Relaxed structures: Pm-3m Sr3SnO(100) on I-42d MgGeAs2(001)

5 cells of Sr3SnO(100) on 4 of MgGeAs2(001), with [02-1] along [100]; the film is strained by +3.6% and +3.6% in the plane and −2.0% along its normal. The learned potential PET-MAD placed the film on the substrate, for up to three pairs of terminations. DFT then relaxed up to 6 Å on each side of the interface, with the rest of the substrate held and the rest of the film rigid, and the same atoms of each slab alone.

The interface (64 As, 32 Ge, 32 Mg, 15 O, 15 Sn and 45 Sr atoms), relaxed in r2SCAN+rVV10:
203
Lattice="11.8884 0 0 0 11.8884 0 0 0 50.4" pbc="T T F"
As 3.683 4.065 6.951
As 9.627 4.065 6.951
As 3.683 10.009 6.951
As 9.627 10.009 6.951
Mg 5.734 3.307 8.295
Mg 11.678 3.307 8.295
Mg 5.734 9.251 8.295
Mg 11.678 9.251 8.295
Ge 3.319 5.505 8.661
Ge 9.263 5.505 8.661
Ge 3.319 11.449 8.661
Ge 9.263 11.449 8.661
As 4.549 1.358 9.735
As 10.493 1.358 9.735
As 4.549 7.302 9.735
As 10.493 7.302 9.735
As 1.437 4.604 9.844
As 7.382 4.604 9.844
As 1.437 10.548 9.844
As 7.382 10.548 9.844
Ge 0.002 0.025 11.246
Ge 5.946 0.025 11.246
Mg 2.975 2.927 11.172
Mg 8.919 2.927 11.172
Ge 0.002 5.969 11.246
Ge 5.946 5.969 11.246
Mg 2.975 8.871 11.172
Mg 8.919 8.871 11.172
As 1.339 1.486 12.601
As 7.283 1.486 12.601
As 4.605 4.458 12.601
As 10.549 4.458 12.601
As 1.339 7.43 12.601
As 7.283 7.43 12.601
As 4.605 10.402 12.601
As 10.549 10.402 12.601
Mg 2.972 0 13.985
Mg 8.916 0 13.985
Ge 0 2.972 13.985
Ge 5.944 2.972 13.985
Mg 2.972 5.944 13.985
Mg 8.916 5.944 13.985
Ge 0 8.916 13.985
Ge 5.944 8.916 13.985
As 4.458 1.633 15.369
As 10.402 1.633 15.369
As 1.486 4.311 15.369
As 7.43 4.311 15.369
As 4.458 7.577 15.369
As 10.402 7.577 15.369
As 1.486 10.255 15.369
As 7.43 10.255 15.369
Mg 0 0 16.753
Mg 5.944 0 16.753
Ge 2.972 2.972 16.753
Ge 8.916 2.972 16.753
Mg 0 5.944 16.753
Mg 5.944 5.944 16.753
Ge 2.972 8.916 16.753
Ge 8.916 8.916 16.753
As 1.633 1.486 18.136
As 7.577 1.486 18.136
As 4.311 4.458 18.136
As 10.255 4.458 18.136
As 1.633 7.43 18.136
As 7.577 7.43 18.136
As 4.311 10.402 18.136
As 10.255 10.402 18.136
Ge 2.972 0 19.52
Ge 8.916 0 19.52
Mg 0 2.972 19.52
Mg 5.944 2.972 19.52
Ge 2.972 5.944 19.52
Ge 8.916 5.944 19.52
Mg 0 8.916 19.52
Mg 5.944 8.916 19.52
As 4.458 1.339 20.904
As 10.402 1.339 20.904
As 1.486 4.605 20.904
As 7.43 4.605 20.904
As 4.458 7.283 20.904
As 10.402 7.283 20.904
As 1.486 10.549 20.904
As 7.43 10.549 20.904
Ge 0 0 22.288
Ge 5.944 0 22.288
Mg 2.972 2.972 22.288
Mg 8.916 2.972 22.288
Ge 0 5.944 22.288
Ge 5.944 5.944 22.288
Mg 2.972 8.916 22.288
Mg 8.916 8.916 22.288
As 10.502 4.475 23.607
As 1.577 7.23 23.643
As 7.29 7.46 23.639
As 10.682 10.298 23.606
As 1.356 1.427 23.669
As 4.435 4.61 23.741
As 4.654 10.342 23.704
As 7.185 1.554 23.776
Ge 0.234 8.77 24.836
Mg 8.842 11.653 24.803
Ge 11.763 2.878 24.894
Mg 8.76 5.857 24.996
Ge 5.776 3.161 25.125
Mg 2.985 11.773 25.075
Ge 6.023 8.899 25.164
Mg 2.965 5.966 25.649
As 10.428 7.582 26.008
As 10.063 1.639 26.091
As 1.159 4.177 26.415
As 1.573 10.005 26.447
As 4.325 1.619 26.492
As 7.522 10.256 26.605
As 7.267 4.496 26.657
As 4.817 7.518 26.795
Mg 6.865 0.925 26.895
Mg 11.78 0.006 27.064
Ge 9.787 9.404 27.42
Ge 9.147 3.255 27.686
Mg 11.701 6.103 27.679
Ge 2.573 2.859 27.871
Ge 3.099 8.847 28.024
As 2.232 6.482 28.632
Mg 6.89 6.776 28.582
As 1.134 1.096 29.056
As 7.732 1.778 29.174
As 9.434 7.652 29.291
Sr 5.207 3.961 29.447
Sr 3.942 0.245 29.544
Sr 8.081 10.39 29.862
Sr 11.871 10.184 30.008
O 6.505 5.883 30.296
Sr 8.847 4.817 30.441
Sr 1.657 3.767 30.618
Sr 10.49 1.701 30.667
O 4.431 2.141 30.944
Sr 3.62 7.94 30.916
O 9.895 11.299 30.977
O 11.23 4.351 31.051
Sr 0.078 6.859 31.163
O 1.436 8.797 31.227
Sr 6.507 1.299 31.721
Sr 6.579 6.531 32.765
Sr 3.777 2.157 33.243
Sn 5.447 10.28 33.151
Sr 9.325 11.21 33.258
Sr 11.215 4.252 33.423
Sr 1.725 9.447 33.386
Sn 2.916 5.574 33.498
Sn 0.609 0.866 33.739
Sn 7.878 3.305 33.704
Sn 10.105 7.908 33.823
Sr 6.558 0.818 35.894
O 4.181 2.007 35.894
Sr 10.125 2.007 35.894
Sr 1.803 3.196 35.894
Sr 5.37 4.385 35.894
O 11.314 4.385 35.894
Sr 8.936 5.574 35.894
Sr 0.614 6.763 35.894
O 6.558 6.763 35.894
Sr 4.181 7.951 35.894
O 1.803 9.14 35.894
Sr 7.747 9.14 35.894
Sr 11.314 10.329 35.894
Sr 2.992 11.518 35.894
O 8.936 11.518 35.894
Sn 0.614 0.818 38.408
Sr 4.181 2.007 38.408
Sn 7.747 3.196 38.408
Sr 11.314 4.385 38.408
Sn 2.992 5.574 38.408
Sr 6.558 6.763 38.408
Sn 10.125 7.951 38.408
Sr 1.803 9.14 38.408
Sn 5.37 10.329 38.408
Sr 8.936 11.518 38.408
Sr 6.561 0.818 40.918
Sr 10.124 2.006 40.919
Sr 1.806 3.196 40.918
Sr 5.369 4.384 40.919
Sr 8.939 5.574 40.918
Sr 0.614 6.761 40.919
Sr 4.184 7.952 40.918
Sr 7.747 9.139 40.919
Sr 11.317 10.329 40.918
Sr 2.991 11.517 40.919
O 4.176 2.012 40.969
O 11.309 4.39 40.969
O 6.554 6.768 40.969
O 1.798 9.145 40.969
O 8.931 11.523 40.969
Sn 0.616 0.822 43.149
Sn 7.749 3.2 43.149
Sn 2.993 5.577 43.149
Sn 10.126 7.955 43.149
Sn 5.371 10.333 43.149
Sr 4.177 2.009 43.527
Sr 11.31 4.386 43.527
Sr 6.555 6.764 43.527
Sr 1.8 9.142 43.527
Sr 8.933 11.519 43.527

The strained slab of Pm-3m Sr3SnO(100) alone (15 O, 15 Sn and 45 Sr atoms), relaxed in r2SCAN+rVV10:
75
Lattice="11.8884 0 0 0 11.8884 0 0 0 25.92" pbc="T T F"
Sr 6.536 0.612 6.595
Sr 10.106 1.798 6.598
Sr 1.782 2.993 6.592
Sr 5.35 4.177 6.594
Sr 8.915 5.367 6.591
Sr 0.595 6.557 6.596
Sr 4.161 7.747 6.596
Sr 7.729 8.934 6.596
Sr 11.293 10.123 6.594
Sr 2.97 11.312 6.593
O 4.162 1.802 6.761
O 11.297 4.178 6.762
O 6.542 6.555 6.762
O 1.786 8.936 6.762
O 8.921 11.307 6.763
Sn 0.597 0.611 9.088
Sn 7.729 2.989 9.089
Sn 2.974 5.367 9.086
Sn 10.106 7.744 9.088
Sn 5.351 10.123 9.088
Sr 4.16 1.802 9.155
Sr 11.293 4.181 9.155
Sr 6.542 6.555 9.155
Sr 1.785 8.938 9.156
Sr 8.917 11.312 9.156
Sr 6.539 0.617 11.682
O 4.161 1.806 11.682
Sr 10.105 1.806 11.682
Sr 1.783 2.995 11.682
Sr 5.35 4.184 11.682
O 11.294 4.184 11.682
Sr 8.916 5.373 11.682
Sr 0.594 6.561 11.682
O 6.539 6.561 11.682
Sr 4.161 7.75 11.682
O 1.783 8.939 11.682
Sr 7.727 8.939 11.682
Sr 11.294 10.128 11.682
Sr 2.972 11.317 11.682
O 8.916 11.317 11.682
Sn 0.594 0.617 14.197
Sr 4.161 1.806 14.197
Sn 7.727 2.995 14.197
Sr 11.294 4.184 14.197
Sn 2.972 5.373 14.197
Sr 6.539 6.561 14.197
Sn 10.105 7.75 14.197
Sr 1.783 8.939 14.197
Sn 5.35 10.128 14.197
Sr 8.916 11.317 14.197
Sr 6.542 0.617 16.706
Sr 10.105 1.805 16.707
Sr 1.786 2.995 16.706
Sr 5.349 4.183 16.707
Sr 8.919 5.373 16.706
Sr 0.594 6.56 16.707
Sr 4.164 7.75 16.706
Sr 7.727 8.938 16.707
Sr 11.297 10.128 16.706
Sr 2.972 11.316 16.707
O 4.156 1.811 16.757
O 11.289 4.189 16.757
O 6.534 6.566 16.757
O 1.778 8.944 16.757
O 8.912 11.322 16.757
Sn 0.596 0.621 18.937
Sn 7.729 2.999 18.937
Sn 2.974 5.376 18.937
Sn 10.107 7.754 18.937
Sn 5.351 10.132 18.937
Sr 4.158 1.807 19.316
Sr 11.291 4.185 19.316
Sr 6.535 6.563 19.316
Sr 1.78 8.941 19.316
Sr 8.913 11.318 19.316

The interface (64 As, 32 Ge, 32 Mg, 15 O, 15 Sn and 45 Sr atoms), relaxed in r2SCAN+rVV10:
203
Lattice="11.8884 0 0 0 11.8884 0 0 0 50.4" pbc="T T F"
As 3.683 4.065 7.312
As 9.627 4.065 7.312
As 3.683 10.009 7.312
As 9.627 10.009 7.312
Mg 5.734 3.307 8.656
Mg 11.678 3.307 8.656
Mg 5.734 9.251 8.656
Mg 11.678 9.251 8.656
Ge 3.319 5.505 9.022
Ge 9.263 5.505 9.022
Ge 3.319 11.449 9.022
Ge 9.263 11.449 9.022
As 4.549 1.358 10.096
As 10.493 1.358 10.096
As 4.549 7.302 10.096
As 10.493 7.302 10.096
As 1.437 4.604 10.205
As 7.382 4.604 10.205
As 1.437 10.548 10.205
As 7.382 10.548 10.205
Mg 2.975 2.927 11.533
Mg 8.919 2.927 11.533
Mg 2.975 8.871 11.533
Mg 8.919 8.871 11.533
Ge 0.002 0.025 11.607
Ge 5.946 0.025 11.607
Ge 0.002 5.969 11.607
Ge 5.946 5.969 11.607
As 1.339 1.486 12.962
As 7.283 1.486 12.962
As 4.605 4.458 12.962
As 10.549 4.458 12.962
As 1.339 7.43 12.962
As 7.283 7.43 12.962
As 4.605 10.402 12.962
As 10.549 10.402 12.962
Mg 2.972 0 14.346
Mg 8.916 0 14.346
Ge 0 2.972 14.346
Ge 5.944 2.972 14.346
Mg 2.972 5.944 14.346
Mg 8.916 5.944 14.346
Ge 0 8.916 14.346
Ge 5.944 8.916 14.346
As 4.458 1.633 15.73
As 10.402 1.633 15.73
As 1.486 4.311 15.73
As 7.43 4.311 15.73
As 4.458 7.577 15.73
As 10.402 7.577 15.73
As 1.486 10.255 15.73
As 7.43 10.255 15.73
Mg 0 0 17.114
Mg 5.944 0 17.114
Ge 2.972 2.972 17.114
Ge 8.916 2.972 17.114
Mg 0 5.944 17.114
Mg 5.944 5.944 17.114
Ge 2.972 8.916 17.114
Ge 8.916 8.916 17.114
As 1.633 1.486 18.497
As 7.577 1.486 18.497
As 4.311 4.458 18.497
As 10.255 4.458 18.497
As 1.633 7.43 18.497
As 7.577 7.43 18.497
As 4.311 10.402 18.497
As 10.255 10.402 18.497
Ge 2.972 0 19.881
Ge 8.916 0 19.881
Mg 0 2.972 19.881
Mg 5.944 2.972 19.881
Ge 2.972 5.944 19.881
Ge 8.916 5.944 19.881
Mg 0 8.916 19.881
Mg 5.944 8.916 19.881
As 4.458 1.339 21.265
As 10.402 1.339 21.265
As 1.486 4.605 21.265
As 7.43 4.605 21.265
As 4.458 7.283 21.265
As 10.402 7.283 21.265
As 1.486 10.549 21.265
As 7.43 10.549 21.265
Ge 0 0 22.649
Ge 5.944 0 22.649
Mg 2.972 2.972 22.649
Mg 8.916 2.972 22.649
Ge 0 5.944 22.649
Ge 5.944 5.944 22.649
Mg 2.972 8.916 22.649
Mg 8.916 8.916 22.649
As 1.295 1.573 24.019
As 4.722 4.32 23.963
As 10.464 4.532 24.046
As 1.387 7.408 23.983
As 7.308 7.401 24.006
As 4.558 10.444 24.001
As 10.431 10.494 24.103
As 7.379 1.387 24.153
Mg 2.99 5.666 25.204
Ge 5.868 8.849 25.288
Ge 0.01 8.966 25.263
Mg 2.994 0.161 25.384
Ge 11.81 3.038 25.409
Ge 6.054 2.98 25.49
Mg 8.997 6.084 25.599
Mg 8.65 11.692 25.885
As 4.409 7.42 26.627
As 1.569 10.274 26.614
As 10.375 1.664 26.835
As 4.514 1.692 26.923
As 1.341 4.446 26.862
As 10.946 7.407 26.913
As 7.313 4.529 26.963
As 7.423 9.554 26.987
Mg 1.695 7.481 27.105
Ge 3.592 9.346 27.936
Mg 5.832 11.495 27.923
Ge 2.665 2.859 28.09
Mg 11.6 11.37 28.074
Ge 8.844 3.068 28.188
Mg 6.565 7.036 28.198
As 8.053 0.792 28.731
Ge 10.166 8.789 28.79
As 1.567 1.009 29.177
Sr 0.126 5.771 29.475
Sr 5.659 3.537 29.585
As 2.408 7.989 29.71
As 8.793 6.87 29.849
Sr 7.679 9.53 30.277
Sr 10.58 1.558 30.433
Sn 9.118 4.423 30.586
Sn 4.829 7.383 30.616
Sr 3.342 10.937 30.562
Sn 2.19 3.081 30.794
Sn 11.451 10.118 30.784
Sn 6.502 0.565 30.924
Sr 10.283 7.629 32.733
Sr 6.906 6.286 32.762
Sr 1.93 8.549 32.821
Sr 3.394 5.249 32.902
O 3.244 11.151 33.049
Sr 0.879 0.367 33.077
O 10.449 1.574 33.051
Sr 4.409 1.718 33.077
Sr 7.878 2.766 33.112
Sr 11.602 4.077 33.078
O 0.728 6.389 33.112
O 7.943 8.894 33.084
Sr 9.155 11.156 33.137
O 5.627 4.005 33.188
Sr 5.597 9.867 33.166
Sn 6.788 0.441 35.541
Sr 10.355 1.63 35.541
Sn 2.033 2.818 35.541
Sr 5.599 4.007 35.541
Sn 9.166 5.196 35.541
Sr 0.844 6.385 35.541
Sn 4.41 7.574 35.541
Sr 7.977 8.763 35.541
Sn 11.543 9.952 35.541
Sr 3.222 11.14 35.541
Sr 0.844 0.441 38.055
Sr 4.41 1.63 38.055
O 10.355 1.63 38.055
Sr 7.977 2.818 38.055
O 5.599 4.007 38.055
Sr 11.543 4.007 38.055
Sr 3.222 5.196 38.055
O 0.844 6.385 38.055
Sr 6.788 6.385 38.055
Sr 10.355 7.574 38.055
Sr 2.033 8.763 38.055
O 7.977 8.763 38.055
Sr 5.599 9.952 38.055
O 3.222 11.14 38.055
Sr 9.166 11.14 38.055
Sr 10.352 1.632 40.578
Sr 5.597 4.01 40.578
Sr 0.842 6.388 40.578
Sr 7.975 8.765 40.578
Sr 3.219 11.143 40.578
Sn 6.793 0.444 40.698
Sn 2.038 2.821 40.698
Sn 9.171 5.199 40.698
Sn 4.415 7.577 40.698
Sn 11.548 9.954 40.698
O 10.358 1.635 42.975
O 5.603 4.013 42.975
O 0.848 6.391 42.975
O 7.981 8.768 42.975
O 3.225 11.146 42.975
Sr 0.841 0.451 43.119
Sr 4.406 1.635 43.123
Sr 7.974 2.829 43.119
Sr 11.539 4.013 43.123
Sr 3.218 5.207 43.119
Sr 6.784 6.391 43.123
Sr 10.351 7.584 43.119
Sr 2.028 8.768 43.123
Sr 5.596 9.962 43.119
Sr 9.161 11.146 43.123

The strained slab of Pm-3m Sr3SnO(100) alone (15 O, 15 Sn and 45 Sr atoms), relaxed in r2SCAN+rVV10:
75
Lattice="11.8884 0 0 0 11.8884 0 0 0 25.92" pbc="T T F"
Sr 10.365 1.62 6.664
Sr 5.608 3.997 6.664
Sr 0.852 6.376 6.664
Sr 7.987 8.753 6.664
Sr 3.231 11.131 6.664
Sn 6.798 0.431 7.089
Sn 2.042 2.809 7.089
Sn 9.175 5.187 7.089
Sn 4.42 7.564 7.09
Sn 11.553 9.942 7.089
Sr 0.854 0.431 9.208
Sr 4.42 1.621 9.207
O 10.365 1.62 9.223
Sr 7.986 2.809 9.207
O 5.609 3.997 9.223
Sr 11.553 3.998 9.207
Sr 3.23 5.187 9.207
O 0.854 6.375 9.223
Sr 6.798 6.375 9.207
Sr 10.364 7.564 9.208
Sr 2.042 8.754 9.207
O 7.987 8.753 9.223
Sr 5.609 9.942 9.207
O 3.231 11.131 9.223
Sr 9.176 11.131 9.207
Sn 6.798 0.431 11.732
Sr 10.364 1.62 11.732
Sn 2.043 2.809 11.732
Sr 5.609 3.998 11.732
Sn 9.176 5.187 11.732
Sr 0.854 6.376 11.732
Sn 4.42 7.564 11.732
Sr 7.987 8.753 11.732
Sn 11.553 9.942 11.732
Sr 3.231 11.131 11.732
Sr 0.854 0.431 14.247
Sr 4.42 1.62 14.247
O 10.364 1.62 14.247
Sr 7.987 2.809 14.247
O 5.609 3.998 14.247
Sr 11.553 3.998 14.247
Sr 3.231 5.187 14.247
O 0.854 6.376 14.247
Sr 6.798 6.376 14.247
Sr 10.364 7.564 14.247
Sr 2.043 8.753 14.247
O 7.987 8.753 14.247
Sr 5.609 9.942 14.247
O 3.231 11.131 14.247
Sr 9.176 11.131 14.247
Sr 10.362 1.623 16.77
Sr 5.607 4.001 16.77
Sr 0.852 6.378 16.77
Sr 7.985 8.756 16.77
Sr 3.229 11.134 16.77
Sn 6.803 0.434 16.89
Sn 2.047 2.812 16.89
Sn 9.181 5.19 16.89
Sn 4.425 7.567 16.89
Sn 11.558 9.945 16.89
O 10.368 1.626 19.166
O 5.613 4.004 19.166
O 0.858 6.381 19.166
O 7.991 8.759 19.166
O 3.235 11.137 19.166
Sr 0.851 0.442 19.311
Sr 4.416 1.626 19.314
Sr 7.984 2.82 19.311
Sr 11.549 4.004 19.314
Sr 3.228 5.197 19.311
Sr 6.794 6.381 19.314
Sr 10.361 7.575 19.311
Sr 2.038 8.759 19.314
Sr 5.606 9.953 19.311
Sr 9.171 11.137 19.314
